Relaxed structures from a DFT study of these cases:
- the reaction Zr* + CO(g) → Zr(CO)* at a top Zr atom (originally bonded to already come out onto the surface, 6.4 Å from its site, and has 6 F) on fluorinated monoclinic ZrO2(-111), with 18.0 F per nm²
- the reaction Zr(CO)* + 4 F* → Zr vacancy + ZrF4(CO)(g) at a top Zr atom (originally bonded to already come out onto the surface, 6.4 Å from its site, and has 6 F) on fluorinated monoclinic ZrO2(-111), with 18.0 F per nm²
- the reaction Zr* + 4 F* → Zr vacancy + ZrF4(g) at a top Zr atom (originally bonded to already come out onto the surface, 6.4 Å from its site, and has 6 F) on fluorinated monoclinic ZrO2(-111), with 18.0 F per nm²
- the reaction Zr* + 4 F* + CO(g) → Zr vacancy + ZrF4(CO)(g) at a top Zr atom (originally bonded to already come out onto the surface, 6.4 Å from its site, and has 6 F) on fluorinated monoclinic ZrO2(-111), with 18.0 F per nm²
- a top Zr atom (originally bonded to already come out onto the surface, 6.4 Å from its site, and has 6 F) carrying 1 CO on fluorinated monoclinic ZrO2(-111), with 18.0 F per nm²

They can include metastable forms and reference structures, such as a clean host or a free molecule. Learned potentials proposed many of the starting structures, and made any amorphous part.

A slab (CF48O49Zr36), relaxed in r2SCAN+rVV10 with the first 48 atoms held:
134
Lattice="11.9703 0 0 -4.9808 11.1149 0 0 0 30" pbc="T T F"
F 9.416 1.998 6.005
F 3.769 5.708 6.004
F -1.879 9.416 6
F 6.556 1.361 6.582
F 0.907 5.067 6.582
F 7.224 8.771 6.582
F 2.499 2.951 6.812
F 8.819 6.657 6.812
F 3.168 10.36 6.813
F -0.054 2.424 6.918
F 6.268 6.127 6.92
F 0.618 9.832 6.919
F 1.662 0.015 7.116
F 7.983 3.722 7.116
F 2.332 7.427 7.116
F 10.669 0.321 7.457
F 5.018 4.027 7.457
F -0.633 7.733 7.457
Zr 9.733 2.516 7.792
Zr 4.082 6.221 7.793
Zr -1.568 9.925 7.79
O 4.276 0.652 7.855
O -1.375 4.358 7.854
O 4.945 8.062 7.856
Zr 6.382 0.217 8.083
Zr 0.73 3.923 8.081
Zr 7.05 7.628 8.082
Zr 3.832 2.529 8.253
Zr -1.818 6.235 8.253
Zr 4.502 9.94 8.254
F 8.421 0.907 8.529
F 2.77 4.612 8.528
F -2.88 8.319 8.529
Zr 0.496 0.382 8.725
Zr 6.815 4.087 8.724
Zr 1.165 7.793 8.724
F 1.828 2.098 8.913
F 8.149 5.802 8.914
F 2.499 9.507 8.915
O 5.924 2.207 8.965
O 0.273 5.912 8.964
O 6.593 9.617 8.966
O -0.662 2.122 9.224
O 5.658 5.827 9.225
O 0.008 9.533 9.225
O 8.57 3.279 9.473
O 2.92 6.984 9.473
O -2.73 10.69 9.473
O 3.825 2.969 10.219
O -1.801 6.64 10.203
O 4.534 10.405 10.193
O 6.643 0.248 10.514
O 1.007 3.911 10.539
O 7.346 7.651 10.511
O 0.226 0.296 10.83
O 6.552 4.013 10.835
O 0.89 7.707 10.838
Zr -0.058 5.712 11.141
Zr 6.218 9.415 11.112
Zr 5.511 2.056 11.153
O 4.922 7.868 11.216
O 4.238 0.46 11.309
Zr -0.26 2.352 11.297
Zr 6.029 6.067 11.319
Zr 0.38 9.78 11.341
O -1.378 4.149 11.368
Zr 2.953 7.228 11.53
Zr -2.688 10.981 11.529
O 9.739 1.737 11.625
Zr 8.622 3.568 11.553
O 4.089 5.436 11.584
O -1.585 9.144 11.572
Zr 8.416 0.173 11.724
Zr -2.859 7.559 11.746
Zr 2.797 3.859 11.881
O 2.44 9.348 12.013
O 1.765 1.889 12.123
O 8.078 5.624 12.074
O 7.301 1.977 12.317
O 1.699 5.668 12.305
O -3.989 9.375 12.359
O 4.505 2.92 12.746
O -1.159 6.634 12.676
O 5.155 10.28 12.685
F -0.253 2.546 13.395
O 6.014 6.41 13.404
O 0.461 10.091 13.427
O 3.474 7.644 13.557
O 8.781 3.731 13.684
O -2.297 11.009 13.654
O 8.126 0.075 13.92
O -3.233 7.43 13.912
O 2.364 3.698 14.055
F 0.896 7.513 14.081
Zr 2.213 9.243 14.119
Zr 7.733 5.464 14.182
O 0.198 0.057 14.301
Zr 1.464 1.697 14.324
F -0.027 5.051 14.349
Zr 7.746 2.161 14.509
Zr -3.499 9.457 14.496
O 6.485 3.849 14.58
Zr -1.182 6.905 14.649
F 6.318 8.81 14.628
Zr 5.256 10.832 14.601
F 5.704 1.345 14.678
Zr 4.522 3.412 14.847
F 9.826 1.643 14.974
O 3.996 5.357 15.048
Zr 4.846 7.14 14.981
Zr 1.832 5.547 15.092
O -1.48 8.867 15.057
Zr -0.662 10.76 15.177
F 3.369 1.672 15.27
F 3.991 9.325 15.379
F 9.418 5.631 15.524
F 6.687 6.283 15.802
F 1.199 9.771 15.799
F 0.673 2.279 15.947
F 2.713 7.288 15.895
F -2.839 10.802 15.985
F 0.146 6.579 16.191
F 7.695 1.942 16.404
F 8.018 8.618 16.514
F 5.85 10.488 16.638
F 4.822 3.201 16.716
F 1.902 4.598 16.699
F 4.528 0.031 17.017
F 5.18 7.86 16.981
Zr 6.65 9.011 17.94
F 7.275 10.418 19.028
C 4.455 9.595 19.105
F 6.853 7.614 19.192
O 3.478 9.855 19.58
